Relaxed structures from a DFT study of SiCl2N(CH3)2 adsorbed on Ni/Si-terminated NiSi(111)

They can include metastable forms and reference structures, such as a clean host or a free molecule. Learned potentials proposed many of the starting structures, and made any amorphous part.

A slab (C2Cl2H6NNi42Si49), relaxed in rev-vdW-DF2 with the first 51 atoms held:
102
Lattice="12.2077 0 0 -3.6401 9.4845 0 0 0 25" pbc="T T F"
Si 10.925 0.632 6
Si 5.643 3.794 6
Si 0.36 6.955 6
Ni 10.224 2.833 6.214
Ni 4.942 5.995 6.214
Ni -0.341 9.156 6.214
Si 5.426 0.475 6.349
Si 0.144 3.637 6.349
Si 7.069 6.798 6.349
Si 1.746 1.488 6.425
Si 8.671 4.65 6.425
Si 3.389 7.811 6.425
Ni 3.874 2.291 6.56
Ni -1.409 5.453 6.56
Ni 5.516 8.614 6.56
Si 8.455 1.331 6.774
Si 3.172 4.492 6.774
Si -2.11 7.654 6.774
Ni 6.365 2.25 7.511
Ni 1.083 5.412 7.511
Ni 8.008 8.573 7.511
Ni -0.119 1.743 7.78
Ni 6.806 4.905 7.78
Ni 1.523 8.066 7.78
Si 9.998 2.662 8.517
Si 4.716 5.824 8.517
Si -0.567 8.985 8.517
Ni 2.372 1.702 8.731
Ni 9.297 4.863 8.731
Ni 4.015 8.025 8.731
Si 6.102 0.357 8.942
Si 4.499 2.505 8.866
Si 0.82 3.518 8.942
Si -0.783 5.667 8.866
Si 7.745 6.68 8.942
Si 6.142 8.828 8.866
Ni 8.229 1.16 9.077
Ni 2.947 4.321 9.077
Ni -2.336 7.483 9.077
Si 0.603 0.2 9.291
Si 7.528 3.361 9.291
Si 2.246 6.522 9.291
Ni 10.721 1.119 10.028
Ni 5.438 4.28 10.028
Ni 0.156 7.441 10.028
Ni 4.236 0.612 10.296
Ni -1.046 3.773 10.296
Ni 5.879 6.934 10.296
Si 2.147 1.531 11.033
Si 9.072 4.692 11.033
Si 3.789 7.854 11.033
Ni 6.725 0.554 11.235
Ni 1.449 3.721 11.229
Ni 8.348 6.886 11.249
Si 8.862 1.344 11.415
Si 3.588 4.529 11.415
Si -1.71 7.662 11.414
Si 5.157 2.367 11.463
Si -0.119 5.528 11.493
Si 6.802 8.707 11.452
Ni 0.381 0.007 11.579
Ni 7.304 3.146 11.55
Ni 2.023 6.325 11.572
Si -0.315 2.23 11.79
Si 6.601 5.367 11.81
Si 1.323 8.546 11.796
Ni 9.766 3.142 12.537
Ni -0.794 9.459 12.531
Ni 4.482 6.317 12.626
Ni 3.281 2.616 12.858
Ni -2.013 5.777 12.863
Ni 4.922 8.962 12.867
Si 6.538 0.274 13.632
Si 1.255 3.456 13.628
Si 8.181 6.621 13.619
Ni 5.724 2.501 13.671
Ni 0.407 5.685 13.726
Ni 7.391 8.849 13.659
Si 0.953 0.061 13.936
Si 7.85 3.203 13.896
Si 2.524 6.37 13.913
Si 9.51 1.254 14.021
Ni -0.496 1.864 13.982
Si 4.197 4.393 13.992
Si -1.086 7.572 14.041
Ni 1.117 8.193 13.989
Ni 6.396 5.053 14.09
Si 4.181 0.911 14.241
Si -1.109 4.067 14.256
Si 5.821 7.342 14.259
Si 6.445 5.54 16.231
N 5.681 7.311 16.217
H 3.705 6.494 16.306
H 3.796 8.282 16.37
H 7.454 8.463 16.516
C 4.271 7.347 16.703
H 5.921 9.353 16.739
C 6.434 8.394 16.91
Cl 8.325 5.84 17.11
Cl 5.392 4.53 17.729
H 4.262 7.29 17.801
H 6.467 8.178 17.988

A slab (C2Cl2H6NNi42Si49), relaxed in rev-vdW-DF2 with the first 51 atoms held:
102
Lattice="12.2077 0 0 -3.6401 9.4845 0 0 0 25" pbc="T T F"
Si 10.925 0.632 6
Si 5.643 3.794 6
Si 0.36 6.955 6
Ni 10.224 2.833 6.214
Ni 4.942 5.995 6.214
Ni -0.341 9.156 6.214
Si 5.426 0.475 6.349
Si 0.144 3.637 6.349
Si 7.069 6.798 6.349
Si 1.746 1.488 6.425
Si 8.671 4.65 6.425
Si 3.389 7.811 6.425
Ni 3.874 2.291 6.56
Ni -1.409 5.453 6.56
Ni 5.516 8.614 6.56
Si 8.455 1.331 6.774
Si 3.172 4.492 6.774
Si -2.11 7.654 6.774
Ni 6.365 2.25 7.511
Ni 1.083 5.412 7.511
Ni 8.008 8.573 7.511
Ni -0.119 1.743 7.78
Ni 6.806 4.905 7.78
Ni 1.523 8.066 7.78
Si 9.998 2.662 8.517
Si 4.716 5.824 8.517
Si -0.567 8.985 8.517
Ni 2.372 1.702 8.731
Ni 9.297 4.863 8.731
Ni 4.015 8.025 8.731
Si 6.102 0.357 8.942
Si 4.499 2.505 8.866
Si 0.82 3.518 8.942
Si -0.783 5.667 8.866
Si 7.745 6.68 8.942
Si 6.142 8.828 8.866
Ni 8.229 1.16 9.077
Ni 2.947 4.321 9.077
Ni -2.336 7.483 9.077
Si 0.603 0.2 9.291
Si 7.528 3.361 9.291
Si 2.246 6.522 9.291
Ni 10.721 1.119 10.028
Ni 5.438 4.28 10.028
Ni 0.156 7.441 10.028
Ni 4.236 0.612 10.296
Ni -1.046 3.773 10.296
Ni 5.879 6.934 10.296
Si 2.147 1.531 11.033
Si 9.072 4.692 11.033
Si 3.789 7.854 11.033
Ni 6.716 0.554 11.235
Ni 1.441 3.717 11.232
Ni 8.362 6.901 11.249
Si 8.852 1.333 11.413
Si 3.564 4.511 11.399
Si -1.7 7.669 11.42
Si 5.153 2.369 11.466
Si -0.115 5.526 11.492
Si 6.811 8.709 11.472
Ni 0.379 0.007 11.589
Ni 7.309 3.167 11.577
Ni 2.014 6.326 11.551
Si 6.646 5.384 11.728
Si -0.307 2.227 11.793
Si 1.308 8.543 11.797
Ni 9.79 3.12 12.519
Ni 4.464 6.27 12.594
Ni -0.808 9.468 12.554
Ni 3.292 2.651 12.908
Ni -1.988 5.767 12.863
Ni 4.931 8.918 12.857
Si 6.544 0.241 13.619
Si 1.274 3.465 13.649
Si 8.205 6.596 13.65
Ni 5.768 2.476 13.659
Ni 0.444 5.686 13.721
Ni 7.351 8.804 13.725
Si 7.908 3.111 13.946
Ni 6.526 4.947 13.886
Si 2.542 6.494 13.861
Si 0.92 0.015 13.954
Si 9.531 1.215 14.012
Ni -0.482 1.844 13.982
Si 4.309 4.375 14.033
Si -1.089 7.556 14.043
Ni 1.086 8.226 13.997
Si 4.2 0.94 14.234
Si -1.084 4.05 14.243
Si 5.82 7.175 14.207
N 5.322 6.978 16.108
H 3.508 8.116 16.065
Si 4.467 5.253 16.189
H 5 9.054 16.4
H 7.281 6.234 16.57
C 4.468 8.11 16.595
H 7.068 8.005 16.739
C 6.598 7.024 16.904
Cl 5.656 4.087 17.45
Cl 2.773 5.574 17.368
H 4.292 8 17.674
H 6.37 6.887 17.97

A slab (C2Cl2H6NNi42Si49), relaxed in rev-vdW-DF2 with the first 51 atoms held:
102
Lattice="12.2077 0 0 -3.6401 9.4845 0 0 0 25" pbc="T T F"
Si 10.925 0.632 6
Si 5.643 3.794 6
Si 0.36 6.955 6
Ni 10.224 2.833 6.214
Ni 4.942 5.995 6.214
Ni -0.341 9.156 6.214
Si 5.426 0.475 6.349
Si 0.144 3.637 6.349
Si 7.069 6.798 6.349
Si 1.746 1.488 6.425
Si 8.671 4.65 6.425
Si 3.389 7.811 6.425
Ni 3.874 2.291 6.56
Ni -1.409 5.453 6.56
Ni 5.516 8.614 6.56
Si 8.455 1.331 6.774
Si 3.172 4.492 6.774
Si -2.11 7.654 6.774
Ni 6.365 2.25 7.511
Ni 1.083 5.412 7.511
Ni 8.008 8.573 7.511
Ni -0.119 1.743 7.78
Ni 6.806 4.905 7.78
Ni 1.523 8.066 7.78
Si 9.998 2.662 8.517
Si 4.716 5.824 8.517
Si -0.567 8.985 8.517
Ni 2.372 1.702 8.731
Ni 9.297 4.863 8.731
Ni 4.015 8.025 8.731
Si 6.102 0.357 8.942
Si 4.499 2.505 8.866
Si 0.82 3.518 8.942
Si -0.783 5.667 8.866
Si 7.745 6.68 8.942
Si 6.142 8.828 8.866
Ni 8.229 1.16 9.077
Ni 2.947 4.321 9.077
Ni -2.336 7.483 9.077
Si 0.603 0.2 9.291
Si 7.528 3.361 9.291
Si 2.246 6.522 9.291
Ni 10.721 1.119 10.028
Ni 5.438 4.28 10.028
Ni 0.156 7.441 10.028
Ni 4.236 0.612 10.296
Ni -1.046 3.773 10.296
Ni 5.879 6.934 10.296
Si 2.147 1.531 11.033
Si 9.072 4.692 11.033
Si 3.789 7.854 11.033
Ni 6.731 0.554 11.213
Ni 1.442 3.714 11.226
Ni 8.348 6.887 11.261
Si 8.86 1.347 11.401
Si 3.582 4.506 11.425
Si -1.713 7.668 11.406
Si 5.166 2.36 11.49
Si -0.112 5.529 11.492
Si 6.808 8.707 11.49
Ni 0.363 0.009 11.637
Ni 7.3 3.166 11.577
Ni 2.025 6.327 11.58
Si -0.322 2.236 11.787
Si 6.594 5.373 11.752
Si 1.336 8.546 11.788
Ni 9.769 3.147 12.544
Ni -0.767 9.461 12.499
Ni 4.454 6.296 12.598
Ni 3.278 2.61 12.859
Ni -1.997 5.78 12.854
Ni 4.945 8.936 12.866
Si 6.542 0.284 13.599
Si 1.263 3.49 13.625
Si 8.167 6.494 13.615
Ni 5.718 2.519 13.72
Ni 0.406 5.702 13.731
Ni 7.42 8.836 13.846
Si 1.027 0.123 13.935
Si 7.85 3.204 13.943
Ni 6.397 5.006 13.938
Si 9.494 1.268 13.962
Ni -0.481 1.881 13.976
Si 4.189 4.38 14.036
Si 2.533 6.358 13.96
Si -1.081 7.597 14.023
Ni 1.132 8.194 13.981
Si 5.781 7.237 14.223
Si 4.186 0.904 14.256
Si -1.107 4.085 14.272
Si 7.382 8.495 16.026
H 4.593 9.344 16.058
N 5.721 7.527 16.16
H 3.636 7.871 16.392
H 6.471 5.586 16.635
C 4.583 8.39 16.6
H 4.717 5.811 16.895
Cl 8.751 7.194 16.93
C 5.705 6.286 16.987
Cl 10.84 0.517 17.458
H 4.677 8.589 17.677
H 5.897 6.548 18.038

A slab (C2Cl2H6NNi42Si49), relaxed in rev-vdW-DF2 with the first 51 atoms held:
102
Lattice="12.2077 0 0 -3.6401 9.4845 0 0 0 25" pbc="T T F"
Si 10.925 0.632 6
Si 5.643 3.794 6
Si 0.36 6.955 6
Ni 10.224 2.833 6.214
Ni 4.942 5.995 6.214
Ni -0.341 9.156 6.214
Si 5.426 0.475 6.349
Si 0.144 3.637 6.349
Si 7.069 6.798 6.349
Si 1.746 1.488 6.425
Si 8.671 4.65 6.425
Si 3.389 7.811 6.425
Ni 3.874 2.291 6.56
Ni -1.409 5.453 6.56
Ni 5.516 8.614 6.56
Si 8.455 1.331 6.774
Si 3.172 4.492 6.774
Si -2.11 7.654 6.774
Ni 6.365 2.25 7.511
Ni 1.083 5.412 7.511
Ni 8.008 8.573 7.511
Ni -0.119 1.743 7.78
Ni 6.806 4.905 7.78
Ni 1.523 8.066 7.78
Si 9.998 2.662 8.517
Si 4.716 5.824 8.517
Si -0.567 8.985 8.517
Ni 2.372 1.702 8.731
Ni 9.297 4.863 8.731
Ni 4.015 8.025 8.731
Si 6.102 0.357 8.942
Si 4.499 2.505 8.866
Si 0.82 3.518 8.942
Si -0.783 5.667 8.866
Si 7.745 6.68 8.942
Si 6.142 8.828 8.866
Ni 8.229 1.16 9.077
Ni 2.947 4.321 9.077
Ni -2.336 7.483 9.077
Si 0.603 0.2 9.291
Si 7.528 3.361 9.291
Si 2.246 6.522 9.291
Ni 10.721 1.119 10.028
Ni 5.438 4.28 10.028
Ni 0.156 7.441 10.028
Ni 4.236 0.612 10.296
Ni -1.046 3.773 10.296
Ni 5.879 6.934 10.296
Si 2.147 1.531 11.033
Si 9.072 4.692 11.033
Si 3.789 7.854 11.033
Ni 1.454 3.716 11.221
Ni 8.372 6.894 11.235
Ni 6.704 0.567 11.279
Si 8.855 1.33 11.418
Si 3.582 4.515 11.411
Si -1.701 7.679 11.405
Si 5.165 2.385 11.462
Si -0.103 5.526 11.472
Si 6.827 8.688 11.505
Ni 0.396 0.03 11.599
Ni 7.305 3.171 11.586
Ni 2.028 6.327 11.574
Si -0.32 2.239 11.779
Si 6.62 5.395 11.789
Si 1.323 8.539 11.763
Ni 9.756 3.126 12.527
Ni 4.504 6.307 12.54
Ni -0.829 9.456 12.621
Ni -1.992 5.739 12.82
Ni 3.283 2.615 12.863
Ni 4.94 8.925 12.874
Si 1.259 3.439 13.614
Si 8.231 6.645 13.633
Si 6.533 0.24 13.674
Ni 5.736 2.492 13.687
Ni 0.454 5.663 13.701
Ni 7.385 8.861 13.751
Ni -0.542 1.875 13.944
Si 7.868 3.189 13.94
Si 2.588 6.349 13.931
Ni 1.129 8.152 13.933
Si 9.484 1.236 14.048
Si 4.257 4.408 13.976
Ni 6.46 5.022 13.982
Si -1.073 7.489 13.961
Si 0.951 0.076 14.065
Si 4.174 0.931 14.228
Si -1.099 4.068 14.23
Si 5.866 7.227 14.258
Si 1.811 0.491 16.205
N 3.663 0.968 16.155
H 3.297 3.079 16.245
H 0.776 8.474 16.51
H 4.984 2.577 16.562
C 3.927 2.326 16.733
H 5.593 0.317 16.752
C 4.548 0.007 16.899
Cl 0.902 1.998 17.316
Cl -1.944 8.313 17.459
H 3.71 2.314 17.81
H 4.296 0.032 17.968

A slab (C2Cl2H6NNi42Si49), relaxed in rev-vdW-DF2 with the first 51 atoms held:
102
Lattice="12.2077 0 0 -3.6401 9.4845 0 0 0 25" pbc="T T F"
Si 10.925 0.632 6
Si 5.643 3.794 6
Si 0.36 6.955 6
Ni 10.224 2.833 6.214
Ni 4.942 5.995 6.214
Ni -0.341 9.156 6.214
Si 5.426 0.475 6.349
Si 0.144 3.637 6.349
Si 7.069 6.798 6.349
Si 1.746 1.488 6.425
Si 8.671 4.65 6.425
Si 3.389 7.811 6.425
Ni 3.874 2.291 6.56
Ni -1.409 5.453 6.56
Ni 5.516 8.614 6.56
Si 8.455 1.331 6.774
Si 3.172 4.492 6.774
Si -2.11 7.654 6.774
Ni 6.365 2.25 7.511
Ni 1.083 5.412 7.511
Ni 8.008 8.573 7.511
Ni -0.119 1.743 7.78
Ni 6.806 4.905 7.78
Ni 1.523 8.066 7.78
Si 9.998 2.662 8.517
Si 4.716 5.824 8.517
Si -0.567 8.985 8.517
Ni 2.372 1.702 8.731
Ni 9.297 4.863 8.731
Ni 4.015 8.025 8.731
Si 6.102 0.357 8.942
Si 4.499 2.505 8.866
Si 0.82 3.518 8.942
Si -0.783 5.667 8.866
Si 7.745 6.68 8.942
Si 6.142 8.828 8.866
Ni 8.229 1.16 9.077
Ni 2.947 4.321 9.077
Ni -2.336 7.483 9.077
Si 0.603 0.2 9.291
Si 7.528 3.361 9.291
Si 2.246 6.522 9.291
Ni 10.721 1.119 10.028
Ni 5.438 4.28 10.028
Ni 0.156 7.441 10.028
Ni 4.236 0.612 10.296
Ni -1.046 3.773 10.296
Ni 5.879 6.934 10.296
Si 2.147 1.531 11.033
Si 9.072 4.692 11.033
Si 3.789 7.854 11.033
Ni 6.725 0.553 11.23
Ni 1.442 3.725 11.224
Ni 8.342 6.876 11.246
Si 8.866 1.36 11.405
Si 3.579 4.531 11.408
Si -1.715 7.666 11.414
Si 5.164 2.369 11.465
Ni 7.306 3.149 11.543
Si -0.122 5.529 11.505
Si 6.807 8.707 11.454
Ni 0.379 0.011 11.58
Ni 2.02 6.332 11.571
Si -0.313 2.233 11.795
Si 1.317 8.547 11.799
Si 6.581 5.362 11.867
Ni 9.776 3.153 12.533
Ni -0.801 9.465 12.54
Ni 4.464 6.318 12.632
Ni 3.278 2.608 12.836
Ni 4.911 8.992 12.828
Ni -2.021 5.79 12.869
Si 6.535 0.291 13.635
Si 1.273 3.493 13.627
Si 8.153 6.671 13.6
Ni 5.725 2.523 13.68
Ni 0.418 5.715 13.736
Ni 7.371 8.905 13.671
Si 0.942 0.078 13.944
Si 7.854 3.219 13.875
Si 2.533 6.435 13.931
Si 9.508 1.272 14.031
Ni -0.49 1.896 13.992
Si 4.201 4.374 13.955
Si -1.097 7.586 14.039
Ni 1.105 8.225 13.995
Ni 6.417 5.079 14.15
Si 5.773 7.398 14.225
Si 4.176 0.938 14.251
Si -1.099 4.09 14.258
H 8.44 6.263 16.326
H 8.558 4.485 16.422
N 6.572 5.223 16.416
Si 5.652 6.764 16.453
H 6.59 3.15 16.795
H 4.968 3.884 16.834
C 8.001 5.365 16.785
C 6.018 4.038 17.108
Cl 3.743 6.352 17.163
Cl 6.5 8.062 17.841
H 8.115 5.44 17.88
H 6.097 4.149 18.203
